Relaxed structures from a DFT study of the gas-phase silylation Co(CH2CHCH2)(CO)3 + SiH4 → Co(SiH3)(CO)3 + CH3CHCH2

They can include metastable forms and fragments. Learned potentials proposed many of the starting structures.

The products' complex (6 C, 1 Co, 9 H, 3 O and 1 Si atoms, singlet), relaxed in ωB97X-D3(BJ):
20
pbc="F F F"
Co 0.594 -0.163 0.601
C 0.036 1.466 -0.585
H -0.102 2.362 0.028
H 0.758 1.562 -1.399
C -0.971 0.502 -0.643
H -0.996 -0.151 -1.524
C -2.306 0.645 0.051
H -3.049 1.061 -0.651
H -2.245 1.324 0.914
C -0.05 -1.76 1
O -0.489 -2.782 1.265
C 0.083 0.657 2.134
O -0.209 1.166 3.109
C 2.334 0.178 0.744
O 3.452 0.4 0.831
Si 1.335 -1.335 -1.223
H 2.524 -2.192 -0.958
H 0.288 -2.233 -1.786
H 1.704 -0.383 -2.31
H -2.691 -0.325 0.401
